Relaxed point defects in AlNbO4 (C2/m)

Each is one defect in a periodic cell, named by the atoms that it adds and removes. Nearby atoms may have rearranged, and its site needn't be the most stable one. Unless it was free, the lattice is the bulk crystal's, which may come from another functional.

Ti in place of one Al atom (Al31Nb32O128Ti, charge +1), loosely relaxed in r2SCAN:
192
Lattice="12.1351 7.5327 0.0015 -12.1351 7.5327 -0.0015 8.1773 0 12.3471" pbc="T T T"
O -10.567 7.531 0.121
O 1.645 3.753 0.191
O -4.418 5.649 0.188
O 7.709 5.654 0.195
O 1.644 7.534 0.193
O -4.418 9.418 0.188
O 7.709 9.413 0.195
O 1.646 11.315 0.191
Nb -1.789 3.767 1.614
Nb -7.825 5.626 1.612
Nb 4.279 5.655 1.618
Nb -1.783 7.533 1.611
Nb 10.272 7.533 1.599
Nb -7.824 9.441 1.612
Nb 4.279 9.411 1.618
Nb -1.789 11.299 1.614
O 3.725 3.767 1.833
O -2.326 5.647 1.833
O 9.785 5.653 1.833
O -8.346 7.534 1.798
O 3.732 7.533 1.837
O -2.326 9.419 1.833
O 9.785 9.413 1.833
O 3.726 11.299 1.833
Al 1.805 3.804 2.008
Al -4.241 5.65 2.004
Al 7.866 5.637 2.013
Ti -10.353 7.535 1.95
Al 1.81 7.533 2.012
Al -4.24 9.416 2.004
Al 7.866 9.429 2.014
Al 1.806 11.264 2.008
O 2.154 1.894 2.217
O -3.912 3.771 2.212
O -0.009 3.756 2.245
O -6.06 5.633 2.234
O 6.053 5.644 2.249
O 2.149 5.656 2.213
O -3.912 7.533 2.202
O -0.008 7.533 2.245
O 8.205 7.533 2.209
O -6.06 9.433 2.234
O 2.149 9.41 2.214
O 6.053 9.421 2.249
O -3.912 11.295 2.212
O -0.009 11.311 2.244
O 2.155 13.172 2.218
O 12.071 7.535 2.257
O 4.098 1.875 3.908
O -1.971 3.757 3.926
O 4.094 5.646 3.927
O -1.971 7.533 3.92
O 10.153 7.534 3.933
O 4.094 9.42 3.927
O -1.971 11.308 3.925
O 4.099 13.192 3.909
O 1.938 3.765 3.956
O -4.133 5.65 3.958
O 7.998 5.651 3.961
O 1.934 7.533 3.964
O 14.079 7.532 4.01
O -4.133 9.416 3.958
O 7.998 9.415 3.961
O 1.937 11.301 3.957
Al -3.792 7.533 4.146
Al 2.286 1.899 4.199
Al 8.342 3.768 4.165
Al 2.275 5.653 4.17
Al 8.333 7.533 4.174
Al 2.275 9.413 4.17
Al 8.342 11.298 4.165
Al 2.286 13.168 4.198
O 0.364 1.874 4.342
O 6.421 3.763 4.339
O 0.353 5.645 4.336
O -5.714 7.533 4.324
O 6.416 7.533 4.34
O 0.353 9.421 4.336
O 6.421 11.303 4.339
O 0.362 13.193 4.341
Nb -0.193 7.533 4.549
Nb 5.879 1.883 4.559
Nb -0.194 3.764 4.557
Nb 5.872 5.648 4.562
Nb 11.926 7.533 4.583
Nb 5.872 9.417 4.562
Nb -0.194 11.302 4.557
Nb 5.879 13.183 4.559
O 2.457 1.892 5.999
O 8.51 3.765 5.984
O 2.442 5.642 5.986
O -3.632 7.532 5.963
O 8.507 7.532 5.991
O 2.442 9.422 5.986
O 8.51 11.299 5.984
O 2.456 13.172 5.999
O 5.723 1.882 6.361
O -0.34 3.76 6.361
O 5.731 5.647 6.365
O -0.34 7.534 6.352
O 11.778 7.534 6.38
O 5.731 9.42 6.366
O -0.34 11.307 6.361
O 5.724 13.186 6.361
Nb 2.295 1.884 7.805
Nb 8.364 3.767 7.789
Nb 2.3 5.647 7.791
Nb -3.791 7.533 7.761
Nb 8.365 7.533 7.796
Nb 2.3 9.418 7.791
Nb 8.364 11.298 7.789
Nb 2.295 13.181 7.804
O 7.813 1.879 7.998
O 1.747 3.766 8.014
O 7.82 5.648 8.011
O 1.754 7.533 8
O 13.88 7.533 8.011
O 7.82 9.418 8.011
O 1.747 11.299 8.013
O 7.814 13.186 7.998
Al 5.893 1.887 8.184
Al -0.172 3.766 8.183
Al 5.899 5.65 8.186
Al -0.161 7.533 8.164
Al 11.962 7.533 8.2
Al 5.899 9.416 8.186
Al -0.172 11.299 8.183
Al 5.893 13.178 8.184
O 4.075 1.885 8.428
O 6.241 3.766 8.385
O 10.142 3.76 8.426
O 4.079 5.647 8.422
O 12.302 5.649 8.393
O 0.168 5.651 8.381
O -5.904 7.533 8.37
O -1.994 7.533 8.405
O 6.241 7.533 8.386
O 10.142 7.533 8.431
O 0.168 9.415 8.381
O 4.079 9.419 8.422
O 12.302 9.416 8.394
O 6.241 11.3 8.385
O 10.142 11.305 8.426
O 4.075 13.181 8.428
O 6.025 1.88 10.134
O 8.186 3.76 10.104
O 12.086 3.765 10.138
O 6.026 5.648 10.137
O 14.25 5.648 10.107
O 2.119 5.652 10.101
O -3.959 7.533 10.072
O -0.045 7.533 10.118
O 8.184 7.533 10.105
O 12.088 7.533 10.146
O 2.119 9.414 10.101
O 6.025 9.418 10.137
O 14.251 9.418 10.107
O 8.186 11.306 10.104
O 12.086 11.301 10.138
O 6.025 13.186 10.134
Al 6.363 3.764 10.336
Al 0.302 5.646 10.329
Al 12.429 5.649 10.342
Al 6.363 7.533 10.336
Al 18.486 7.533 10.324
Al 0.302 9.419 10.329
Al 12.429 9.417 10.342
Al 6.363 11.302 10.336
O 4.445 3.765 10.516
O 10.508 5.647 10.52
O -1.622 5.661 10.511
O 4.446 7.533 10.513
O 16.573 7.533 10.514
O -1.622 9.405 10.513
O 10.508 9.419 10.52
O 4.446 11.301 10.516
Nb -2.169 7.533 10.617
Nb 9.963 3.77 10.73
Nb 16.031 5.649 10.736
Nb 3.899 5.65 10.729
Nb 9.961 7.533 10.735
Nb 3.899 9.416 10.729
Nb 16.031 9.417 10.736
Nb 9.963 11.296 10.73
O 6.535 3.758 12.159
O 0.467 5.645 12.154
O 12.597 5.646 12.162
O 6.536 7.532 12.156
O 18.661 7.533 12.15
O 0.467 9.419 12.154
O 12.598 9.419 12.162
O 6.535 11.306 12.159

Pd in place of one Al atom (Al15Nb16O64Pd, charge -1), loosely relaxed in r2SCAN:
96
Lattice="1.9789 7.5327 -6.1728 1.9789 -7.5327 -6.1728 -10.1562 0 -6.1743" pbc="T T T"
Pd -4.173 0 -16.526
O -6.406 -0.003 -16.221
O -4.192 -0.001 -14.511
Al -3.91 -1.903 -14.334
Al -3.91 1.904 -14.335
O -5.821 -1.868 -14.209
O 0.208 -0.001 -14.224
O -5.821 1.867 -14.211
Nb -6.381 -3.754 -13.982
Nb -6.439 0 -14.017
Nb -6.381 3.754 -13.982
O 2.304 -0.001 -12.566
O -3.737 -1.887 -12.535
O -3.738 1.887 -12.535
O -6.534 -3.738 -12.178
O -0.494 -1.866 -12.168
O -6.532 0 -12.196
O -0.494 1.863 -12.168
O -6.533 3.735 -12.178
Nb 2.079 -0.002 -10.756
Nb -3.892 -5.716 -10.721
Nb -3.894 -1.889 -10.724
Nb -3.894 1.887 -10.724
Nb -3.891 5.713 -10.723
O -4.44 -3.709 -10.499
O 1.582 -1.901 -10.522
O -4.463 0 -10.517
O 1.583 1.899 -10.523
O -4.44 3.707 -10.497
Al -6.344 -3.707 -10.363
Al -6.368 0 -10.371
Al -6.345 3.705 -10.362
Al -0.323 -1.891 -10.34
Al -0.323 1.889 -10.34
O -5.941 -5.564 -10.146
O -8.179 -3.783 -10.112
O 0.047 -3.753 -10.121
O -6.05 -1.861 -10.138
O -2.124 -1.892 -10.067
O -8.21 0 -10.14
O -0.008 -0.001 -10.126
O -6.051 1.86 -10.139
O -2.124 1.891 -10.067
O -8.179 3.782 -10.113
O 0.047 3.751 -10.121
O -5.94 5.563 -10.147
O -2.13 -5.317 -10.038
O -2.13 5.314 -10.038
O -4.084 -5.709 -8.433
O -0.184 -5.639 -8.379
O -6.238 -3.764 -8.398
O 1.989 -3.751 -8.423
O -4.104 -1.865 -8.396
O -0.192 -1.879 -8.37
O -6.257 -0.001 -8.398
O 1.916 0.001 -8.356
O -4.104 1.863 -8.396
O -0.192 1.877 -8.37
O 1.989 3.749 -8.423
O -6.239 3.764 -8.398
O -0.184 5.638 -8.38
O -4.085 5.708 -8.434
Al 0.163 -3.749 -8.168
Al -5.923 -1.881 -8.178
Al 0.114 -0.001 -8.176
Al -5.922 1.88 -8.179
Al 0.163 3.747 -8.168
O -7.854 -1.902 -8.073
O -7.854 1.901 -8.072
O -1.784 0 -7.999
O -1.742 -3.746 -7.897
Nb -8.367 0 -7.887
O -1.742 3.744 -7.897
Nb -2.302 -5.642 -7.81
Nb -2.327 -1.88 -7.77
Nb -2.327 1.88 -7.769
Nb -2.304 5.641 -7.81
O 0.369 -3.759 -6.352
O -5.841 -1.953 -6.364
O 0.263 0 -6.351
O -5.84 1.951 -6.364
O 0.368 3.758 -6.352
O -8.352 0 -6.097
O -2.504 -1.852 -5.964
O -2.504 1.849 -5.964
Nb 0.185 -3.771 -4.55
Nb 0.133 -0.002 -4.554
O -5.271 -0.001 -4.482
Nb 0.184 3.768 -4.55
O -0.392 -1.89 -4.342
O -0.392 1.888 -4.342
Al -2.333 -1.922 -4.152
Al -2.332 1.92 -4.152
O -1.995 -0.001 -3.956
O -0.021 -0.001 -2.274
Al -1.836 -0.001 -2.02

Pd in place of one Al atom (Al15Nb16O64Pd, charge +1), relaxed in r2SCAN:
96
Lattice="1.9789 7.5327 -6.1728 1.9789 -7.5327 -6.1728 -10.1562 0 -6.1743" pbc="T T T"
Pd -4.347 -0.003 -16.489
O -6.264 -0.005 -16.215
O -4.189 -0.005 -14.51
Al -3.896 -1.95 -14.326
Al -3.896 1.943 -14.327
O -5.813 -1.874 -14.181
O 0.22 -0.005 -14.198
O -5.812 1.865 -14.18
Nb -6.39 -3.765 -13.979
Nb -6.389 3.758 -13.979
Nb -6.417 -0.004 -13.947
O -3.728 -1.885 -12.527
O 2.309 -0.005 -12.548
O -3.727 1.877 -12.527
O -6.544 -3.751 -12.173
O -0.464 -1.887 -12.16
O -0.465 1.875 -12.16
O -6.543 3.742 -12.173
O -6.541 -0.005 -12.147
Nb 2.126 -0.006 -10.755
Nb -3.863 -5.603 -10.736
Nb -3.884 -1.873 -10.721
Nb -3.884 1.864 -10.721
Nb -3.862 5.594 -10.736
O -4.459 -3.754 -10.528
O 1.621 -1.889 -10.517
O -4.442 -0.004 -10.517
O 1.62 1.879 -10.519
O -4.457 3.746 -10.527
Al -6.389 -3.695 -10.364
Al -6.39 3.689 -10.364
Al -0.295 -1.897 -10.339
Al -6.365 -0.004 -10.335
Al -0.295 1.887 -10.339
O -6.009 -5.584 -10.12
O -2.102 -5.638 -10.116
O -8.19 -3.763 -10.101
O 0.047 -3.772 -10.142
O -6.026 -1.868 -10.139
O -2.111 -1.888 -10.103
O -8.189 -0.004 -10.095
O 0.049 -0.005 -10.149
O -6.026 1.861 -10.14
O -2.111 1.878 -10.103
O -8.19 3.756 -10.102
O 0.047 3.762 -10.142
O -6.009 5.575 -10.122
O -2.101 5.63 -10.115
O -0.174 -5.656 -8.392
O -4.067 -5.624 -8.438
O -6.234 -3.754 -8.394
O 1.989 -3.764 -8.428
O -4.075 -1.885 -8.432
O -0.173 -1.886 -8.392
O -6.234 -0.004 -8.389
O 1.976 -0.004 -8.402
O -4.076 1.876 -8.431
O -0.174 1.876 -8.392
O -6.233 3.747 -8.394
O 1.989 3.753 -8.428
O -4.066 5.616 -8.439
O -0.173 5.646 -8.393
Al 0.17 -3.77 -8.188
Al -5.895 -1.876 -8.181
Al 0.155 -0.005 -8.185
Al -5.895 1.87 -8.182
Al 0.17 3.759 -8.188
O -1.746 -3.771 -8.012
O -7.817 -1.893 -8.014
O -1.755 -0.005 -8.016
O -7.818 1.886 -8.015
O -1.746 3.761 -8.013
Nb -8.372 -0.003 -7.864
Nb -2.288 -5.65 -7.787
Nb -2.295 -1.888 -7.792
Nb -2.295 1.879 -7.792
Nb -2.288 5.641 -7.787
O 0.342 -3.773 -6.369
O -5.717 -1.895 -6.364
O 0.335 -0.005 -6.369
O -5.718 1.888 -6.364
O 0.341 3.764 -6.369
O -8.519 -0.003 -6.059
O -2.442 -1.89 -5.991
O -2.441 1.879 -5.991
Nb 0.186 -3.771 -4.568
Nb 0.179 -0.006 -4.571
Nb 0.186 3.761 -4.568
O -0.353 -1.888 -4.347
O -6.347 -0.004 -4.326
O -0.352 1.878 -4.347
Al -2.261 -1.891 -4.173
Al -2.261 1.881 -4.173
O -1.936 -0.005 -3.979
O -0.004 -0.005 -2.27
Al -1.82 -0.005 -2.03

Pd in place of one Al atom (Al15Nb16O64Pd, charge +3), loosely relaxed in r2SCAN:
96
Lattice="1.9789 7.5327 -6.1728 1.9789 -7.5327 -6.1728 -10.1562 0 -6.1743" pbc="T T T"
Pd -4.352 -0.058 -16.463
O -6.265 -0.039 -16.194
O -4.174 0.024 -14.476
Al -3.871 -1.962 -14.276
O -5.79 -1.843 -14.182
O 0.199 0 -14.197
O -5.775 1.864 -14.168
Al -3.892 1.948 -14.125
Nb -6.411 -3.707 -13.992
Nb -6.403 3.753 -13.958
Nb -6.434 -0.003 -13.93
O -3.743 -1.934 -12.481
O 2.31 -0.029 -12.535
O -3.645 1.925 -12.42
O -6.654 -3.546 -12.2
O -0.512 1.864 -12.179
O -6.528 3.73 -12.152
O -0.469 -1.89 -12.135
O -6.566 0.009 -12.126
O -6.267 -5.855 -11.273
Nb -3.815 -5.623 -10.783
Nb -3.903 -1.922 -10.68
Nb 2.117 -0.028 -10.746
Nb -3.838 5.574 -10.692
O -4.641 -3.848 -10.565
Nb -3.853 1.859 -10.617
O 1.615 -1.903 -10.499
O -4.411 -0.026 -10.52
O 1.612 1.864 -10.532
O -4.455 3.743 -10.479
Al -6.487 -3.481 -10.414
Al -0.306 -1.919 -10.325
Al -6.329 0.038 -10.334
Al -0.288 1.87 -10.342
Al -6.386 3.686 -10.334
O -2.093 -5.621 -10.126
O 0.05 -3.789 -10.132
O -8.214 -3.741 -10.071
O -2.134 -1.959 -10.096
O -6.059 -1.792 -10.076
O 0.043 -0.02 -10.143
O -6.022 1.862 -10.105
O -2.082 1.873 -10.057
O -8.185 3.766 -10.08
O 0.057 3.75 -10.13
O -2.087 5.622 -10.09
O -8.187 0.03 -10.032
O -5.986 5.564 -10.033
O -4.17 -5.637 -8.552
O -6.266 -3.806 -8.479
O -0.207 -5.668 -8.374
O 1.977 -3.773 -8.43
O -4.084 -1.933 -8.425
O -0.193 -1.906 -8.382
O -6.215 0.021 -8.362
O 1.97 -0.009 -8.39
O -4.048 1.875 -8.419
O -0.163 1.862 -8.372
O -6.235 3.746 -8.366
O 1.993 3.734 -8.405
O -4.054 5.633 -8.409
O -0.168 5.644 -8.376
Al 0.152 -3.786 -8.18
Al 0.145 -0.02 -8.192
Al -5.864 1.9 -8.17
Al 0.17 3.745 -8.168
Al -5.875 -1.853 -8.125
O -1.775 -3.798 -8.001
O -1.761 -0.025 -8.01
Nb -8.343 0.05 -8.011
O -7.813 1.914 -7.955
O -1.737 3.753 -7.987
Nb -2.352 -5.662 -7.805
Nb -2.295 -1.904 -7.765
O -7.824 -1.83 -7.84
Nb -2.263 1.869 -7.756
Nb -2.277 5.631 -7.754
O 0.328 -3.773 -6.364
O 0.331 -0.024 -6.366
O -5.61 1.895 -6.388
O 0.349 3.751 -6.352
O -5.697 -1.941 -6.328
O -2.428 -1.9 -5.967
O -8.523 0.547 -5.964
O -2.412 1.854 -5.961
Nb 0.157 -3.787 -4.574
Nb 0.139 -0.014 -4.59
Nb 0.186 3.755 -4.557
O -6.354 -0.002 -4.363
O -0.339 -1.891 -4.317
O -0.333 1.861 -4.311
Al -2.249 1.885 -4.151
Al -2.256 -1.908 -4.148
O -1.914 -0.01 -3.964
O 0.006 -0.016 -2.191
Al -1.847 -0.009 -2.008

Pd in place of one Al atom (Al15Nb16O64Pd, charge -3), loosely relaxed in r2SCAN:
96
Lattice="1.9789 7.5327 -6.1728 1.9789 -7.5327 -6.1728 -10.1562 0 -6.1743" pbc="T T T"
O -6.29 0.025 -16.209
Al -3.931 -1.804 -14.39
O -4.267 0.016 -14.313
Al -3.936 1.835 -14.349
O -5.84 -1.903 -14.215
O 0.214 -0.001 -14.202
O -5.844 1.91 -14.2
Nb -6.33 -0.005 -13.985
Nb -6.351 -3.799 -13.945
Nb -6.351 3.791 -13.94
O -3.748 -1.921 -12.537
O 2.275 0.022 -12.536
O -3.742 1.93 -12.518
O -7.125 6.574 -12.45
O -6.52 -0.001 -12.162
O -0.44 1.878 -12.165
O -6.49 -3.714 -12.134
O -0.431 -1.872 -12.146
O -6.456 3.74 -12.134
Pd -6.577 -6.979 -11.347
Nb -3.998 -5.697 -10.749
Nb -3.868 -1.883 -10.741
Nb 2.167 -0.005 -10.706
Nb -3.867 1.875 -10.719
Nb -3.957 5.678 -10.683
O -4.388 -3.708 -10.469
O 1.63 -1.903 -10.49
O -4.438 -0.004 -10.507
O 1.627 1.901 -10.493
O -4.373 3.694 -10.449
Al -6.319 -3.691 -10.309
Al -0.281 -1.881 -10.327
Al -6.358 0.006 -10.336
Al -0.275 1.882 -10.337
Al -6.306 3.746 -10.302
O -5.955 -5.511 -10.088
O -2.15 -5.546 -10.056
O -8.159 -3.772 -10.121
O 0.041 -3.756 -10.12
O -5.994 -1.855 -10.135
O -2.091 -1.855 -10.073
O -8.185 0.019 -10.119
O 0.04 0 -10.111
O -6.018 1.863 -10.115
O -2.081 1.859 -10.077
O -8.157 3.732 -10.106
O 0.059 3.762 -10.115
O -5.891 5.55 -10.077
O -2.119 5.48 -10.036
O -4.095 -5.62 -8.362
O -0.175 -5.638 -8.385
O -6.214 -3.752 -8.357
O 2.004 -3.785 -8.417
O -4.069 -1.854 -8.376
O -0.154 -1.883 -8.362
O -6.236 -0.003 -8.357
O 1.985 -0.008 -8.385
O -4.062 1.84 -8.406
O -0.149 1.884 -8.367
O -6.244 3.733 -8.356
O 2.012 3.773 -8.41
O -0.143 5.651 -8.371
O -4.068 5.619 -8.323
Al 0.185 -3.768 -8.171
O -7.783 -1.925 -8.19
Al -5.895 -1.863 -8.159
Al 0.191 0.002 -8.159
Al -5.911 1.858 -8.152
Al 0.197 3.767 -8.161
O -1.735 -3.749 -7.965
O -1.731 0 -7.983
O -7.826 1.872 -7.941
O -1.715 3.749 -7.944
Nb -2.311 -5.645 -7.824
Nb -2.288 -1.879 -7.774
Nb -2.289 1.881 -7.782
Nb -2.286 5.644 -7.797
Nb -8.42 -0.078 -7.73
O -5.655 1.942 -6.362
O 0.353 -3.758 -6.347
O -5.818 -1.862 -6.339
O 0.315 0.007 -6.337
O 0.373 3.767 -6.342
O -2.453 -1.876 -5.965
O -2.474 1.869 -5.978
Nb 0.212 -3.763 -4.534
Nb 0.181 0.013 -4.518
Nb 0.213 3.762 -4.531
O -0.397 1.898 -4.372
O -0.36 -1.88 -4.329
Al -2.333 1.896 -4.157
Al -2.307 -1.897 -4.141
O -5.92 -0.021 -4.11
O -1.981 -0.002 -3.96
O -0.019 0.108 -2.323
Al -1.81 0.015 -1.998

Pd in place of one Al atom (Al15Nb16O64Pd, charge -2, atomic moments summing to 0.9 μB), relaxed in r2SCAN:
96
Lattice="1.9789 7.5327 -6.1728 1.9789 -7.5327 -6.1728 -10.1562 0 -6.1743" pbc="T T T"
O -6.268 0.069 -16.252
Al -3.937 -1.816 -14.385
O -4.271 0.006 -14.297
Al -3.917 1.826 -14.343
O -5.849 -1.911 -14.213
O 0.212 0.012 -14.206
O -5.832 1.902 -14.191
Nb -6.325 -0.008 -13.97
Nb -6.351 -3.805 -13.934
Nb -6.355 3.768 -13.937
O -3.748 -1.945 -12.535
O 2.27 0.03 -12.546
O -3.717 1.932 -12.513
O -7.123 6.584 -12.469
O -6.544 -0.002 -12.157
O -6.495 -3.728 -12.126
O -0.432 -1.864 -12.147
O -0.452 1.883 -12.139
O -6.462 3.733 -12.132
Pd -6.589 -6.979 -11.326
Nb -3.877 -5.641 -10.693
Nb -3.867 -1.875 -10.741
Nb 2.166 0.01 -10.721
Nb -3.868 1.873 -10.717
Nb -3.979 5.673 -10.689
O -4.39 -3.716 -10.461
O 1.644 -1.89 -10.493
O -4.44 -0.005 -10.522
O 1.62 1.908 -10.497
O -4.379 3.699 -10.448
Al -6.323 -3.704 -10.301
Al -0.273 -1.873 -10.325
Al -6.361 -0.005 -10.333
Al -0.28 1.889 -10.316
Al -6.314 3.729 -10.296
O -5.936 -5.528 -10.085
O -2.092 -5.533 -10.051
O -8.16 -3.792 -10.117
O 0.063 -3.75 -10.118
O -5.989 -1.865 -10.137
O -2.089 -1.858 -10.074
O -8.193 -0.012 -10.089
O 0.044 0.006 -10.111
O -6.022 1.852 -10.102
O -2.089 1.859 -10.063
O -8.154 3.709 -10.09
O 0.046 3.771 -10.114
O -5.917 5.534 -10.071
O -2.144 5.561 -10.053
O -4.06 -5.638 -8.372
O -0.162 -5.634 -8.377
O -6.209 -3.764 -8.357
O 2.013 -3.788 -8.411
O -4.065 -1.854 -8.381
O -0.147 -1.878 -8.367
O -6.245 -0.019 -8.358
O 2.006 -0.002 -8.417
O -4.071 1.832 -8.388
O -0.148 1.892 -8.362
O 2.009 3.78 -8.411
O -0.158 5.661 -8.381
O -6.254 3.709 -8.339
O -4.074 5.657 -8.345
Al 0.195 -3.757 -8.165
O -7.784 -1.941 -8.201
Al -5.89 -1.88 -8.162
Al 0.205 0.007 -8.169
Al 0.19 3.776 -8.163
Al -5.913 1.837 -8.14
O -1.726 -3.746 -7.962
O -1.721 0.006 -7.973
O -1.729 3.761 -7.962
O -7.847 1.827 -7.877
Nb -2.284 -5.636 -7.776
Nb -2.284 -1.87 -7.775
Nb -8.441 -0.113 -7.79
Nb -2.29 1.884 -7.778
Nb -2.293 5.654 -7.794
O 0.352 0.005 -6.351
O 0.36 -3.754 -6.343
O -5.837 -1.884 -6.34
O -5.699 1.899 -6.332
O 0.371 3.782 -6.345
O -2.457 -1.874 -5.969
O -2.461 1.887 -5.972
Nb 0.21 -3.76 -4.531
Nb 0.178 0.008 -4.543
Nb 0.224 3.774 -4.535
O -0.37 1.899 -4.376
O -0.368 -1.876 -4.336
O -6.121 0.024 -4.256
Al -2.274 1.909 -4.155
Al -2.315 -1.89 -4.149
O -1.97 0.009 -3.973
O -0.033 0.096 -2.335
Al -1.822 0.014 -2.01

Pd in place of one Al atom (Al15Nb16O64Pd, atomic moments summing to 1 μB), relaxed in r2SCAN:
96
Lattice="1.9789 7.5327 -6.1728 1.9789 -7.5327 -6.1728 -10.1562 0 -6.1743" pbc="T T T"
Pd -4.35 -0.001 -16.506
O -6.38 0 -16.213
O -4.207 -0.001 -14.513
Al -3.903 -1.927 -14.347
Al -3.903 1.925 -14.347
O -5.824 -1.87 -14.199
O 0.209 -0.001 -14.219
O -5.824 1.869 -14.199
Nb -6.384 -3.759 -13.976
Nb -6.436 0 -13.978
Nb -6.384 3.759 -13.976
O 2.296 0 -12.558
O -3.739 -1.875 -12.538
O -3.739 1.875 -12.538
O -6.533 -3.741 -12.171
O -0.469 -1.868 -12.155
O -6.53 -0.001 -12.167
O -0.469 1.866 -12.155
O -6.532 3.739 -12.171
Nb 2.077 -0.001 -10.759
Nb -3.857 -5.619 -10.735
Nb -3.889 -1.872 -10.731
Nb -3.889 1.87 -10.732
Nb -3.857 5.616 -10.735
O -4.439 -3.731 -10.52
O 1.595 -1.897 -10.507
O -4.449 -0.001 -10.515
O 1.594 1.896 -10.507
O -4.44 3.729 -10.518
Al -6.367 -3.707 -10.355
Al -6.365 -0.001 -10.351
Al -6.367 3.705 -10.355
Al -0.309 -1.897 -10.332
Al -0.309 1.895 -10.332
O -2.094 -5.558 -10.092
O -5.97 -5.548 -10.12
O -8.184 -3.766 -10.105
O 0.043 -3.768 -10.131
O -6.031 -1.865 -10.14
O -2.118 -1.89 -10.094
O -8.192 -0.001 -10.119
O 0.009 -0.001 -10.127
O -6.032 1.864 -10.14
O -2.118 1.889 -10.094
O -8.184 3.764 -10.106
O 0.043 3.767 -10.131
O -5.97 5.546 -10.121
O -2.094 5.556 -10.092
O -4.066 -5.617 -8.418
O -0.169 -5.65 -8.383
O 1.99 -3.759 -8.423
O -6.24 -3.748 -8.383
O -4.084 -1.874 -8.425
O -0.187 -1.884 -8.38
O -6.241 -0.001 -8.394
O 1.934 -0.001 -8.363
O -4.084 1.872 -8.424
O -0.187 1.883 -8.38
O -6.24 3.747 -8.383
O 1.99 3.757 -8.423
O -4.066 5.616 -8.417
O -0.169 5.649 -8.383
Al 0.169 -3.765 -8.177
Al -5.903 -1.875 -8.182
Al 0.128 -0.001 -8.177
Al -5.903 1.873 -8.182
Al 0.168 3.763 -8.177
O -1.746 -3.764 -7.982
O -7.827 -1.893 -8.03
O -1.776 0 -8.012
O -7.827 1.891 -8.029
O -1.746 3.763 -7.982
Nb -8.373 -0.001 -7.871
Nb -2.291 -5.647 -7.787
Nb -2.308 -1.886 -7.786
Nb -2.308 1.886 -7.786
Nb -2.292 5.647 -7.787
O 0.345 -3.768 -6.359
O -5.732 -1.905 -6.369
O 0.287 0 -6.358
O -5.731 1.903 -6.369
O 0.345 3.768 -6.359
O -8.494 -0.001 -6.08
O -2.452 -1.878 -5.982
O -2.452 1.876 -5.982
Nb 0.188 -3.772 -4.556
Nb 0.167 -0.001 -4.56
Nb 0.188 3.769 -4.556
O -0.359 -1.888 -4.34
O -6.119 -0.001 -4.307
O -0.359 1.886 -4.34
Al -2.269 -1.896 -4.163
Al -2.269 1.894 -4.163
O -1.951 -0.001 -3.972
O -0.01 -0.001 -2.279
Al -1.823 -0.001 -2.023

Pd in place of one Al atom (Al15Nb16O64Pd, charge +2, atomic moments summing to 0.9 μB), loosely relaxed in r2SCAN:
96
Lattice="1.9789 7.5327 -6.1728 1.9789 -7.5327 -6.1728 -10.1562 0 -6.1743" pbc="T T T"
Pd -4.355 -0.003 -16.49
O -6.255 -0.003 -16.208
O -4.194 -0.006 -14.511
Al -3.896 -1.948 -14.32
Al -3.896 1.942 -14.319
O -5.815 -1.872 -14.176
O 0.222 -0.006 -14.197
O -5.812 1.862 -14.175
Nb -6.394 -3.771 -13.981
Nb -6.394 3.763 -13.982
Nb -6.427 -0.005 -13.935
O 2.309 -0.007 -12.552
O -3.728 -1.887 -12.526
O -3.726 1.88 -12.526
O -6.547 -3.754 -12.174
O -0.47 -1.887 -12.161
O -0.471 1.873 -12.161
O -6.545 3.742 -12.175
O -6.548 -0.005 -12.14
Nb 2.113 -0.006 -10.763
Nb -3.853 -5.6 -10.741
Nb -3.885 -1.872 -10.719
Nb -3.885 1.863 -10.718
Nb -3.853 5.592 -10.739
O -4.464 -3.76 -10.532
O 1.618 -1.887 -10.523
O -4.443 -0.004 -10.519
O 1.618 1.875 -10.525
O -4.462 3.752 -10.531
Al -6.393 -3.69 -10.368
Al -6.392 3.683 -10.368
Al -0.3 -1.898 -10.341
Al -6.366 -0.004 -10.329
Al -0.3 1.886 -10.342
O 0.046 -0.005 -10.151
O -6.021 -5.599 -10.116
O -2.097 -5.637 -10.118
O -8.19 -3.773 -10.102
O 0.048 -3.772 -10.146
O -6.029 -1.869 -10.143
O -2.114 -1.891 -10.102
O -8.19 -0.004 -10.089
O -6.029 1.861 -10.143
O -2.114 1.88 -10.101
O -8.19 3.765 -10.104
O 0.048 3.76 -10.147
O -6.021 5.59 -10.119
O -2.097 5.629 -10.118
O -4.072 -5.639 -8.45
O -0.177 -5.656 -8.397
O -6.236 -3.757 -8.4
O 1.987 -3.762 -8.435
O -4.079 -1.888 -8.437
O -0.176 -1.887 -8.393
O -6.236 -0.004 -8.388
O 1.977 -0.004 -8.41
O -4.079 1.879 -8.436
O -0.176 1.875 -8.392
O 1.986 3.749 -8.434
O -6.238 3.75 -8.401
O -4.072 5.627 -8.45
O -0.177 5.644 -8.397
Al 0.167 -3.768 -8.191
Al -5.895 -1.875 -8.182
Al 0.153 -0.006 -8.187
Al -5.896 1.868 -8.183
Al 0.166 3.756 -8.191
O -1.751 -3.774 -8.011
O -7.819 -1.894 -8.012
O -1.757 -0.005 -8.014
O -7.819 1.886 -8.013
O -1.751 3.763 -8.012
Nb -8.376 -0.003 -7.868
Nb -2.293 -5.654 -7.786
Nb -2.299 -1.888 -7.794
Nb -2.3 1.878 -7.793
Nb -2.294 5.642 -7.786
O 0.343 -3.779 -6.375
O -5.717 -1.896 -6.366
O 0.341 -0.006 -6.372
O -5.717 1.89 -6.367
O 0.341 3.77 -6.374
O -8.532 -0.002 -6.056
O -2.444 -1.894 -5.993
O -2.445 1.881 -5.992
Nb 0.185 -3.771 -4.575
Nb 0.181 -0.007 -4.575
Nb 0.184 3.759 -4.574
O -0.35 -1.891 -4.354
O -0.35 1.879 -4.355
O -6.361 -0.003 -4.34
Al -2.257 -1.892 -4.179
Al -2.257 1.88 -4.179
O -1.932 -0.006 -3.985
O -0.006 -0.006 -2.272
Al -1.821 -0.007 -2.034
